Relaxed structures from a DFT study of an O vacancy in amorphous Ga-Zn oxide (Ga:Zn = 2:1)

They can include metastable forms and reference structures, such as a clean host or a free molecule. Learned potentials proposed many of the starting structures, and made any amorphous part.

A periodic cell (Ga48O95Zn24, charge +2), relaxed in HSE06:
167
Lattice="12.7739 0 0 0 12.7739 0 0 0 12.7739" pbc="T T T"
Ga 0.596 4.547 0.005
Ga 8.985 1.654 0.108
Ga 11.51 9.329 0.05
O 5.366 9.893 0.184
O 7.068 4.866 0.346
Ga 3.523 5.494 0.402
Ga 4.694 11.612 0.395
O 2.845 11.575 0.48
Ga 9.066 11.501 0.605
Ga 4.193 8.503 0.746
Zn 3.792 2.644 0.801
O 10.718 7.955 1.032
O 0.074 10.018 1.129
Ga 1.952 10.042 1.073
O 12.705 0.872 1.189
Ga 6.942 9.059 1.201
O 9.849 0.281 1.265
Ga 11.486 6.34 1.302
Zn 1.726 0.156 1.368
O 7.968 2.441 1.502
O 7.74 10.696 1.563
Zn 8.397 5.942 1.719
O 3.033 1.399 1.825
Ga 6.657 3.765 1.819
O 0.108 4.121 1.788
O 10.16 5.116 1.848
O 5.421 12.43 1.852
O 8.148 7.826 2.114
O 5.542 8.19 2.122
O 3.175 5.503 2.188
Ga 11.315 0.677 2.325
O 5.106 3.025 2.343
O 3.023 8.934 2.282
O 10.402 10.202 2.519
Ga 9.747 8.526 2.561
Ga 11.189 3.864 2.748
O 12.642 6.582 2.683
O 1.34 11.457 2.731
Ga 12.314 10.64 2.846
Zn 4.527 1.059 2.994
O 10.472 2.201 3.019
O 7.036 5.215 2.965
Ga 8.626 1.75 3.117
Ga 6.595 11.849 3.128
Zn 2.935 7.195 3.229
Ga 0.964 4.847 3.341
Zn 4.013 4.223 3.526
Zn 6.291 7.083 3.542
O 8.215 12.757 3.505
O 11.532 12.199 3.6
Zn 4.536 9.438 3.651
O 2.199 3.551 3.906
Zn 9.652 11.478 3.853
O 6.245 10.28 3.968
O 10.24 7.498 4.069
O 12.703 9.293 4.122
Ga 12.121 7.497 4.189
O 12.075 4.303 4.309
O 1.702 6.243 4.34
Ga 2.128 11.903 4.291
O 7.735 2.574 4.442
O 5.581 0.265 4.451
O 4.451 7.477 4.575
O 2.834 0.764 4.744
Zn 7.186 4.383 4.762
O 3.409 10.667 4.768
O 7.371 7.675 5.014
O 5.203 4.378 5.101
Ga 1.997 2.372 5.255
Zn 7.382 9.594 5.309
Zn 7.088 1.034 5.429
Ga 8.983 6.972 5.417
O 9.12 10.451 5.375
O 0.812 11.641 5.592
O 8.716 5.163 5.714
O 0.275 1.898 5.798
Ga 0.253 9.867 5.852
Zn 4.347 0.339 6.04
O 12.487 7.194 5.972
Ga 11.995 3.562 6.063
Ga 1.181 6.079 6.062
O 10.291 2.73 6.403
Ga 4.263 7.191 6.354
Ga 12.736 0.228 6.484
Ga 4.891 3.298 6.517
Ga 3.248 10.342 6.543
O 0.885 4.383 6.567
O 8.252 0.179 6.703
O 3.151 2.754 6.679
O 10.949 12.626 6.656
O 1.721 9.347 6.802
Ga 10.202 10.922 6.754
O 5.693 1.614 6.884
O 11.6 9.794 6.91
O 9.472 7.804 6.989
O 2.602 6.693 7.072
Ga 9.683 1.184 7.192
Ga 9.363 4.281 7.222
O 4.197 8.919 7.18
O 6.901 9.722 7.431
O 3.448 11.941 7.402
O 11.18 4.793 7.469
Zn 11.378 7.869 7.519
O 5.614 6.886 7.703
O 5.851 3.925 7.943
Zn 2.106 3.694 8.02
Ga 8.483 8.887 8.036
Zn 7.566 11.681 8
Ga 1.928 8.11 8.187
O 8.392 2.681 8.257
Ga 5.608 8.69 8.311
O 9.238 10.554 8.33
O 0.513 12.716 8.25
Ga 6.55 2.046 8.547
O 8.348 5.407 8.489
Ga 6.499 5.489 8.538
O 0.519 2.94 8.839
O 0.177 8.18 8.771
Ga 2.224 12.117 8.827
O 10.273 0.971 9.043
Ga 12.114 4.297 8.998
O 6.909 0.244 9.224
Ga 11.836 0.032 9.473
O 3.031 4.526 9.527
O 10.591 7.281 9.464
O 7.811 8.01 9.544
O 2.075 10.42 9.553
Ga 9.475 2.464 9.779
Ga 9.017 6.526 9.811
O 2.681 7.54 9.767
O 11.483 11.08 9.822
O 2.695 0.754 9.885
O 0.299 5.664 9.894
Zn 0.21 9.932 9.889
O 5.215 9.126 10.023
O 5.55 2.351 10.087
O 10.706 3.77 10.05
Zn 1.254 1.97 10.304
Ga 2.134 5.875 10.329
Ga 12.207 7.254 10.278
O 6.266 5.263 10.447
Zn 9.724 10.682 10.403
Zn 4.441 0.876 10.464
Zn 4.594 3.954 10.451
O 7.731 10.686 10.638
Zn 3.244 9.222 10.696
Ga 6.835 9.131 10.902
Ga 7.021 12.381 10.949
O 12.561 0.753 10.956
O 8.327 2.656 11.248
Ga 7.585 4.32 11.413
O 8.959 5.564 11.37
O 12.423 8.665 11.391
O 5.325 12.459 11.638
Zn 10.498 4.425 11.886
O 0.798 2.94 12.009
O 8.352 0.06 12.12
O 1.952 5.646 12.197
Zn 6.263 6.484 12.17
O 7.252 8.119 12.33
O 10.123 10.426 12.329
Ga 12.222 1.736 12.431
O 4.239 3.973 12.412
O 11.916 5.652 12.42
O 2.683 8.974 12.494
O 4.491 6.904 12.607
O 10.608 2.596 12.684

A periodic cell (Ga48O95Zn24, charge +2), relaxed in r2SCAN:
167
Lattice="12.7739 0 0 0 12.7739 0 0 0 12.7739" pbc="T T T"
O 5.267 9.998 0.009
Ga 8.848 1.669 0.149
O 7.065 4.934 0.284
O 2.749 11.611 0.41
Ga 4.594 11.74 0.439
O 4.452 3.845 0.516
Ga 3.739 5.542 0.485
Ga 4.193 8.514 0.721
Ga 9.155 11.487 0.684
O 10.818 7.919 1.033
Ga 1.918 10.061 1.022
O 0.041 10.059 1.067
Ga 7.057 9.028 1.244
O 12.642 1.083 1.334
Zn 1.659 0.206 1.381
O 9.756 0.373 1.369
O 7.627 2.422 1.448
Ga 11.317 6.203 1.43
Ga 6.061 3.775 1.535
O 7.711 10.714 1.507
Zn 2.765 3.076 1.57
O 1.208 4.21 1.596
O 3.138 1.308 1.675
Zn 8.187 5.843 1.735
O 5.248 12.302 2.035
O 8.196 7.786 2.095
O 5.55 8.344 2.082
O 9.964 5.157 2.188
O 3.616 5.856 2.277
O 3.017 9.03 2.265
Ga 11.184 0.931 2.449
Ga 9.78 8.593 2.449
O 10.323 10.33 2.405
O 12.583 6.375 2.734
O 1.276 11.516 2.712
O 6.685 5.237 2.842
Ga 12.249 10.762 2.766
Zn 4.469 1.125 3.069
Ga 8.339 1.792 3.072
O 5.176 3.05 3.08
O 10.149 2.354 3.166
Ga 0.85 4.785 3.324
Zn 2.89 7.353 3.272
Ga 6.487 11.854 3.295
Zn 6.154 7.07 3.491
O 8.104 0.012 3.576
Zn 4.541 9.502 3.648
O 11.447 12.301 3.592
Ga 10.33 4.146 3.729
Zn 3.878 4.516 3.652
O 2.205 3.488 3.848
Zn 9.602 11.546 3.882
O 10.321 7.625 3.955
O 12.668 9.336 4.003
Ga 12.174 7.529 4.121
O 6.278 10.228 4.05
Zn 6.532 4.001 4.316
O 12.086 4.129 4.331
O 1.804 6.128 4.271
Ga 2.123 11.927 4.26
O 5.58 0.274 4.582
O 7.753 2.625 4.62
O 4.474 7.572 4.589
O 2.871 0.785 4.658
O 3.431 10.72 4.742
O 7.41 7.501 4.942
O 9.427 5.046 5.198
Ga 9.103 6.925 5.193
Ga 2.052 2.359 5.26
Zn 7.43 9.435 5.295
O 9.123 10.398 5.343
O 4.9 4.819 5.42
Zn 7.14 0.969 5.524
O 0.795 11.66 5.564
O 0.353 1.806 5.848
Ga 0.226 9.889 5.753
O 12.533 7.096 5.871
Ga 1.266 6.032 6.007
Zn 4.323 0.427 6.101
Ga 12.182 3.442 6.134
Ga 4.437 6.629 6.158
O 10.373 2.635 6.439
O 1.103 4.271 6.438
Ga 3.205 10.358 6.511
Ga 12.711 0.163 6.563
O 1.705 9.264 6.563
O 3.248 2.616 6.696
Ga 4.909 3.409 6.689
O 10.916 12.56 6.717
O 8.245 0.029 6.791
O 9.535 7.672 6.825
Ga 10.156 10.841 6.784
O 5.767 1.745 6.916
O 11.608 9.751 6.866
Ga 9.625 4.287 6.961
O 2.731 6.571 6.985
Ga 9.642 1.115 7.299
O 11.421 4.74 7.408
Zn 11.458 7.82 7.404
O 6.863 9.593 7.405
O 3.374 11.999 7.354
O 3.92 9.006 7.497
O 5.633 6.94 7.574
Ga 8.433 8.629 7.931
Zn 2.13 3.568 8.004
O 5.812 4.214 8.031
Ga 2.202 8.12 8.018
Zn 7.524 11.464 8.053
O 8.56 5.187 8.18
O 8.389 2.438 8.296
Ga 5.492 8.677 8.305
O 9.199 10.294 8.34
O 0.496 12.667 8.326
Ga 6.761 5.76 8.471
Ga 6.642 1.818 8.586
O 0.36 8.135 8.62
O 0.522 2.85 8.789
Ga 2.253 12.135 8.855
Ga 12.185 4.247 9.045
O 10.311 0.919 9.134
O 6.819 0.063 9.223
O 7.783 7.44 9.203
O 10.747 7.158 9.276
O 3.048 4.4 9.486
O 2.057 10.436 9.547
Ga 9.238 6.269 9.603
Ga 11.831 12.72 9.585
O 2.756 7.49 9.7
Zn 0.197 9.909 9.7
Ga 9.474 2.42 9.818
Zn 4.856 4.062 9.816
O 11.413 10.981 9.786
O 2.72 0.796 9.892
O 5.607 2.341 10.032
O 10.69 3.779 9.984
O 0.378 5.582 10.003
O 5.122 9.087 10.04
Ga 12.37 7.259 10.102
Zn 1.222 1.913 10.33
Ga 2.28 5.843 10.267
O 6.373 5.309 10.369
Zn 9.635 10.557 10.404
Zn 4.412 0.994 10.608
O 7.616 10.657 10.625
Zn 3.146 9.184 10.671
Ga 7.034 12.396 10.999
O 12.582 0.649 11.077
O 8.262 2.629 11.235
O 9.053 5.507 11.259
O 12.455 8.63 11.279
Ga 6.364 9.504 11.29
Ga 7.615 4.329 11.403
O 5.357 12.592 11.748
O 0.63 2.999 11.87
Zn 10.551 4.353 11.859
Zn 6.381 6.604 11.958
O 8.418 0.031 12.11
O 2.248 5.551 12.103
O 7.263 8.259 12.286
O 10.129 10.385 12.315
Ga 12.154 1.753 12.468
O 4.605 6.96 12.519
O 2.646 8.924 12.491
O 10.5 2.556 12.637
O 11.904 5.478 12.636
Ga 0.76 4.627 12.654
Ga 11.552 9.274 12.726

A periodic cell (Ga48O95Zn24, charge +2), relaxed in HSE06:
167
Lattice="12.7739 0 0 0 12.7739 0 0 0 12.7739" pbc="T T T"
O 5.265 10.004 0.001
Ga 8.843 1.674 0.145
O 7.069 4.933 0.273
O 2.759 11.601 0.438
Ga 4.601 11.739 0.449
O 4.455 3.857 0.506
Ga 3.728 5.549 0.487
Ga 9.146 11.498 0.65
Ga 4.208 8.522 0.721
O 10.838 7.912 1.03
Ga 1.928 10.048 1.022
O 0.056 10.052 1.077
Ga 7.079 9.014 1.231
O 12.625 1.072 1.331
Zn 1.647 0.193 1.397
O 9.743 0.371 1.362
O 7.628 2.426 1.443
Ga 11.328 6.199 1.436
Zn 2.795 3.074 1.536
Ga 6.063 3.786 1.524
O 7.74 10.689 1.475
O 1.23 4.206 1.603
O 3.116 1.304 1.694
Zn 8.197 5.834 1.731
O 5.265 12.315 2.034
O 8.219 7.778 2.074
O 5.568 8.352 2.073
O 9.975 5.154 2.19
O 3.614 5.841 2.277
O 3.03 9.024 2.263
Ga 11.171 0.92 2.442
Ga 9.797 8.58 2.442
O 10.347 10.305 2.424
O 12.582 6.362 2.743
O 1.268 11.518 2.735
O 6.685 5.236 2.826
Ga 12.252 10.753 2.776
Zn 4.465 1.133 3.063
Ga 8.337 1.787 3.062
O 5.171 3.058 3.059
O 10.144 2.351 3.157
Ga 0.857 4.773 3.327
Zn 2.902 7.341 3.269
Ga 6.46 11.879 3.332
Zn 6.159 7.074 3.479
O 8.091 0.013 3.566
O 11.436 12.295 3.58
Ga 10.337 4.139 3.724
Zn 3.869 4.508 3.661
Zn 4.533 9.505 3.658
O 2.202 3.488 3.871
Zn 9.591 11.535 3.861
O 10.333 7.619 3.95
O 12.681 9.326 4.012
Ga 12.183 7.523 4.122
O 6.265 10.244 4.054
Zn 6.525 4.002 4.295
O 12.088 4.116 4.33
O 1.797 6.126 4.266
Ga 2.111 11.928 4.279
O 5.567 0.291 4.596
O 7.747 2.627 4.598
O 4.481 7.564 4.587
O 2.854 0.782 4.68
O 3.417 10.721 4.761
O 7.428 7.509 4.918
O 9.438 5.05 5.19
Ga 9.112 6.928 5.182
Ga 2.044 2.358 5.274
Zn 7.428 9.44 5.282
O 4.904 4.812 5.421
O 9.111 10.418 5.351
Zn 7.134 0.995 5.526
O 0.78 11.661 5.574
Ga 0.228 9.886 5.756
O 0.35 1.809 5.871
O 12.543 7.092 5.869
Ga 1.272 6.029 6
Zn 4.304 0.446 6.117
Ga 12.182 3.444 6.134
Ga 4.444 6.624 6.154
O 1.099 4.276 6.445
O 10.366 2.642 6.452
Ga 3.198 10.366 6.529
Ga 12.702 0.163 6.573
O 1.701 9.279 6.583
O 3.248 2.627 6.699
Ga 4.906 3.417 6.701
O 10.91 12.56 6.731
O 8.233 0.053 6.799
O 9.528 7.672 6.816
O 11.597 9.746 6.847
Ga 10.156 10.841 6.783
O 5.763 1.759 6.924
Ga 9.637 4.303 6.949
O 2.735 6.582 6.968
Ga 9.639 1.121 7.308
O 11.428 4.733 7.408
Zn 11.458 7.82 7.395
O 6.862 9.588 7.403
O 3.368 12.002 7.369
O 3.913 9.016 7.51
O 5.641 6.949 7.56
Ga 8.431 8.629 7.919
Zn 2.13 3.576 8.011
O 5.798 4.243 8.025
Ga 2.201 8.116 8.016
Zn 7.527 11.464 8.04
O 8.563 5.18 8.17
O 8.377 2.423 8.316
Ga 5.489 8.678 8.297
O 9.194 10.29 8.333
O 0.492 12.675 8.332
Ga 6.766 5.767 8.464
Ga 6.642 1.791 8.589
O 0.36 8.142 8.619
O 0.532 2.865 8.808
Ga 2.246 12.14 8.867
Ga 12.186 4.251 9.046
O 10.314 0.93 9.135
O 6.803 0.041 9.227
O 7.792 7.431 9.182
O 10.749 7.149 9.266
O 3.057 4.421 9.483
Ga 9.241 6.264 9.589
O 2.051 10.452 9.567
Ga 11.825 12.724 9.585
O 2.739 7.488 9.698
Zn 0.196 9.911 9.71
Ga 9.473 2.424 9.819
Zn 4.866 4.065 9.806
O 11.411 10.989 9.777
O 2.714 0.788 9.912
O 5.594 2.333 10.01
O 10.693 3.777 9.977
O 0.372 5.592 10
O 5.134 9.077 10.035
Ga 12.367 7.267 10.09
Zn 1.213 1.907 10.341
Ga 2.27 5.844 10.271
O 6.386 5.31 10.36
Zn 9.642 10.549 10.406
Zn 4.411 0.993 10.617
O 7.62 10.656 10.645
Zn 3.147 9.182 10.665
Ga 7.026 12.388 11.002
O 12.567 0.652 11.076
O 8.266 2.643 11.235
O 9.062 5.505 11.243
O 12.441 8.627 11.276
Ga 6.362 9.504 11.29
Ga 7.625 4.34 11.395
O 5.358 12.593 11.758
O 0.636 2.987 11.895
Zn 10.559 4.348 11.851
Zn 6.366 6.597 11.952
O 8.412 0.043 12.099
O 2.243 5.541 12.104
O 7.249 8.251 12.275
O 10.152 10.396 12.317
Ga 12.149 1.747 12.471
O 4.601 6.959 12.533
O 2.66 8.924 12.494
O 10.496 2.546 12.623
Ga 0.764 4.614 12.669
O 11.908 5.453 12.656
Ga 11.564 9.278 12.735

A periodic cell (Ga48O95Zn24, charge +2), relaxed in r2SCAN:
167
Lattice="12.7739 0 0 0 12.7739 0 0 0 12.7739" pbc="T T T"
Ga 11.562 9.321 0.027
Ga 8.99 1.668 0.079
Zn 6.31 6.606 0.076
Ga 3.566 5.463 0.329
O 7.08 4.858 0.396
O 5.372 9.876 0.382
Ga 4.727 11.616 0.399
O 2.878 11.591 0.464
Ga 9.118 11.509 0.56
Ga 4.206 8.424 0.703
Zn 3.822 2.607 0.795
O 10.767 7.955 1.026
O 0.13 10.006 1.114
Ga 2.01 10.053 1.074
O 9.88 0.286 1.246
O 12.739 0.864 1.185
Ga 11.532 6.331 1.27
Ga 6.979 9.081 1.259
Zn 1.756 0.162 1.356
O 8.005 2.422 1.508
O 7.796 10.733 1.561
O 3.073 1.381 1.849
O 0.13 4.095 1.756
O 10.206 5.105 1.837
O 5.674 7.745 1.839
O 5.507 12.496 1.792
Ga 6.702 3.735 1.855
Zn 8.496 5.961 1.909
O 3.238 5.487 2.133
O 8.206 7.865 2.182
Ga 11.343 0.666 2.32
O 3.142 8.913 2.29
O 5.142 2.986 2.355
O 10.462 10.223 2.496
Ga 9.826 8.544 2.566
Ga 11.224 3.836 2.73
O 12.704 6.565 2.65
O 1.407 11.428 2.722
Ga 12.366 10.634 2.83
Zn 4.582 1.03 3.009
O 10.501 2.181 3.041
O 7.091 5.182 3.009
Ga 6.661 11.787 3.029
Ga 8.653 1.728 3.123
Zn 2.995 7.147 3.194
Ga 0.989 4.837 3.308
Zn 4.029 4.194 3.486
O 8.249 12.728 3.516
Zn 6.275 7.051 3.557
O 11.59 12.196 3.606
Zn 4.47 9.477 3.709
O 6.282 10.104 3.725
Zn 9.704 11.476 3.84
O 2.219 3.53 3.867
O 10.293 7.467 4.052
O 12.75 9.27 4.096
Ga 12.179 7.466 4.172
O 12.104 4.298 4.292
O 1.759 6.222 4.318
Ga 2.151 11.917 4.297
O 5.617 0.119 4.427
O 7.71 2.531 4.437
O 4.485 7.514 4.554
O 2.88 0.769 4.733
Zn 7.19 4.344 4.806
O 3.448 10.7 4.819
O 7.379 7.627 5.012
O 5.197 4.383 5.073
Ga 2.014 2.375 5.246
Zn 7.379 9.554 5.22
O 9.114 10.408 5.321
Zn 7.113 0.939 5.392
Ga 9.014 6.938 5.387
O 0.835 11.627 5.589
O 8.765 5.122 5.668
O 0.289 1.868 5.763
Ga 0.264 9.85 5.834
Zn 4.375 0.275 6.022
Ga 12.019 3.534 6.043
Ga 1.222 6.039 6.042
O 12.529 7.163 5.959
Ga 4.299 7.158 6.339
O 10.31 2.7 6.387
Ga 12.744 0.211 6.482
Ga 4.909 3.247 6.465
O 0.937 4.33 6.521
Ga 3.253 10.324 6.591
O 8.284 0.11 6.675
O 3.17 2.72 6.676
Ga 10.193 10.907 6.716
O 10.954 12.609 6.652
O 5.708 1.546 6.825
O 1.732 9.309 6.774
O 11.593 9.766 6.87
O 9.508 7.76 6.959
O 2.641 6.65 7.058
Ga 9.674 1.167 7.209
Ga 9.4 4.257 7.199
O 4.198 8.882 7.202
O 11.224 4.78 7.438
O 6.904 9.681 7.372
O 3.466 11.931 7.424
Zn 11.407 7.837 7.506
O 5.651 6.844 7.672
O 5.942 3.862 7.834
Zn 2.125 3.659 8.014
Ga 8.495 8.848 7.979
Zn 7.559 11.625 7.967
O 8.414 2.617 8.231
Ga 1.958 8.078 8.168
O 0.523 12.69 8.248
Ga 5.634 8.642 8.315
O 9.243 10.516 8.296
O 8.395 5.372 8.448
Ga 6.557 2 8.5
Ga 6.53 5.425 8.508
O 0.2 8.146 8.75
O 0.521 2.893 8.805
Ga 2.23 12.09 8.842
Ga 12.127 4.263 8.985
O 10.272 0.947 9.064
O 6.935 0.195 9.188
O 10.62 7.255 9.444
Ga 11.838 0.001 9.471
O 3.053 4.473 9.511
O 7.831 7.966 9.496
O 2.105 10.367 9.528
Ga 9.457 2.455 9.793
Ga 9.045 6.487 9.786
O 2.714 7.513 9.75
O 11.501 11.032 9.781
O 2.692 0.711 9.921
O 0.332 5.624 9.867
Zn 0.235 9.895 9.859
O 5.526 2.293 10.015
O 10.704 3.764 10.034
O 5.259 9.108 10.033
Zn 1.266 1.947 10.285
O 6.255 5.169 10.348
Ga 2.175 5.842 10.303
Ga 12.234 7.21 10.274
Zn 4.642 3.933 10.429
Zn 9.744 10.639 10.365
Zn 4.453 0.827 10.459
O 7.774 10.628 10.631
Zn 3.283 9.176 10.683
Ga 6.909 9.03 10.874
Ga 7.053 12.325 10.913
O 12.578 0.709 10.956
O 8.32 2.707 11.269
Ga 7.541 4.401 11.418
O 8.971 5.584 11.375
O 12.47 8.637 11.374
O 5.344 12.364 11.587
Zn 10.48 4.419 11.877
O 0.814 2.914 11.978
O 8.382 0.057 12.08
O 1.967 5.625 12.17
O 10.178 10.423 12.301
Ga 12.233 1.716 12.417
O 4.275 3.912 12.392
O 11.931 5.646 12.376
O 4.475 6.878 12.411
O 7.349 8.164 12.38
O 2.702 8.967 12.49
O 10.631 2.601 12.686
Ga 0.608 4.524 12.739

A periodic cell (Ga48O95Zn24, charge +2), relaxed in HSE06:
167
Lattice="12.7739 0 0 0 12.7739 0 0 0 12.7739" pbc="T T T"
Ga 11.568 9.319 0.039
Ga 8.987 1.664 0.071
Zn 6.309 6.608 0.076
Ga 3.564 5.461 0.323
O 7.071 4.853 0.38
O 5.377 9.876 0.381
Ga 4.73 11.61 0.398
O 2.886 11.58 0.483
Ga 9.113 11.509 0.557
Ga 4.215 8.428 0.702
Zn 3.83 2.605 0.798
O 10.793 7.947 1.037
O 0.141 10.002 1.12
Ga 2.017 10.042 1.071
O 9.874 0.283 1.241
O 12.733 0.851 1.177
Ga 6.987 9.077 1.241
Ga 11.54 6.318 1.292
Zn 1.758 0.156 1.37
O 8.007 2.419 1.499
O 7.805 10.719 1.559
O 3.082 1.37 1.847
Ga 6.709 3.734 1.838
O 0.134 4.094 1.778
O 5.687 7.756 1.836
O 5.522 12.484 1.784
O 10.215 5.104 1.87
Zn 8.508 5.957 1.931
O 3.269 5.481 2.126
O 8.221 7.862 2.156
Ga 11.34 0.659 2.308
O 5.155 2.983 2.338
O 3.146 8.904 2.283
O 10.476 10.208 2.504
Ga 9.832 8.538 2.558
Ga 11.228 3.829 2.746
O 12.698 6.555 2.678
O 1.403 11.43 2.736
Ga 12.373 10.631 2.834
Zn 4.603 1.026 2.987
O 10.501 2.174 3.022
O 7.093 5.172 2.997
Ga 6.66 11.782 3.032
Ga 8.657 1.715 3.105
Zn 3.001 7.131 3.187
Ga 0.982 4.816 3.336
Zn 4.03 4.179 3.481
O 8.249 12.721 3.499
Zn 6.271 7.051 3.552
O 11.585 12.193 3.591
Zn 4.461 9.48 3.716
O 6.271 10.117 3.739
Zn 9.704 11.468 3.833
O 2.219 3.516 3.875
O 10.287 7.473 4.054
O 12.753 9.273 4.104
Ga 12.167 7.478 4.176
O 12.105 4.279 4.306
O 1.775 6.195 4.318
Ga 2.142 11.916 4.309
O 5.618 0.122 4.422
O 7.735 2.518 4.426
O 4.483 7.511 4.556
O 2.868 0.76 4.754
Zn 7.204 4.326 4.788
O 3.433 10.698 4.828
O 7.389 7.632 4.992
O 5.211 4.35 5.058
Zn 7.383 9.556 5.217
Ga 2.017 2.367 5.256
O 9.11 10.428 5.329
Zn 7.113 0.944 5.386
Ga 9.01 6.939 5.386
O 0.823 11.631 5.593
O 8.764 5.127 5.671
O 0.294 1.874 5.788
Ga 0.268 9.855 5.838
Zn 4.373 0.279 6.021
Ga 1.225 6.042 6.034
O 12.537 7.165 5.951
Ga 12.024 3.535 6.06
Ga 4.293 7.178 6.34
O 10.314 2.706 6.406
Ga 12.739 0.214 6.489
Ga 4.911 3.246 6.464
O 0.931 4.345 6.534
Ga 3.252 10.33 6.599
O 8.281 0.129 6.683
O 3.171 2.738 6.674
Ga 10.193 10.911 6.719
O 10.953 12.612 6.659
O 5.706 1.55 6.823
O 1.73 9.327 6.795
O 11.588 9.769 6.853
O 2.632 6.675 7.047
O 9.5 7.768 6.952
Ga 9.676 1.173 7.213
Ga 9.405 4.266 7.197
O 4.213 8.896 7.188
O 11.226 4.776 7.446
O 6.909 9.678 7.376
O 3.461 11.932 7.431
Zn 11.399 7.846 7.489
O 5.644 6.847 7.666
O 5.944 3.866 7.824
Zn 2.13 3.672 8.018
Ga 8.497 8.853 7.979
Zn 7.569 11.634 7.969
O 8.408 2.621 8.238
Ga 1.935 8.075 8.167
Ga 5.638 8.643 8.306
O 9.245 10.515 8.293
O 0.518 12.699 8.252
O 8.392 5.378 8.438
Ga 6.557 2 8.495
Ga 6.528 5.425 8.496
O 0.184 8.161 8.743
O 0.533 2.918 8.828
Ga 2.224 12.099 8.844
Ga 12.128 4.273 8.994
O 10.274 0.959 9.062
O 6.923 0.192 9.195
O 10.606 7.265 9.44
Ga 11.832 0.01 9.47
O 3.05 4.504 9.511
O 7.832 7.968 9.489
O 2.095 10.388 9.541
O 2.684 7.52 9.748
Ga 9.454 2.462 9.789
Ga 9.038 6.486 9.778
O 11.496 11.047 9.786
O 2.691 0.709 9.925
O 0.315 5.645 9.878
Zn 0.231 9.91 9.872
O 5.51 2.293 9.991
O 10.701 3.766 10.025
O 5.264 9.104 10.02
Zn 1.264 1.945 10.296
O 6.262 5.16 10.333
Ga 2.157 5.849 10.314
Ga 12.22 7.234 10.253
Zn 4.462 0.814 10.442
Zn 4.639 3.938 10.421
Zn 9.749 10.636 10.379
O 7.775 10.625 10.633
Zn 3.277 9.18 10.673
Ga 6.909 9.029 10.859
Ga 7.051 12.318 10.914
O 12.57 0.716 10.952
O 8.32 2.708 11.263
Ga 7.54 4.4 11.409
O 8.969 5.575 11.358
O 12.455 8.64 11.372
O 5.346 12.364 11.59
Zn 10.484 4.416 11.867
O 0.811 2.908 11.997
O 8.377 0.053 12.079
O 1.959 5.617 12.179
O 10.183 10.42 12.316
Ga 12.231 1.71 12.418
O 4.251 3.91 12.38
O 11.929 5.617 12.411
O 4.473 6.877 12.426
O 7.339 8.165 12.364
O 2.716 8.972 12.488
O 10.625 2.585 12.663
Ga 0.61 4.513 12.76
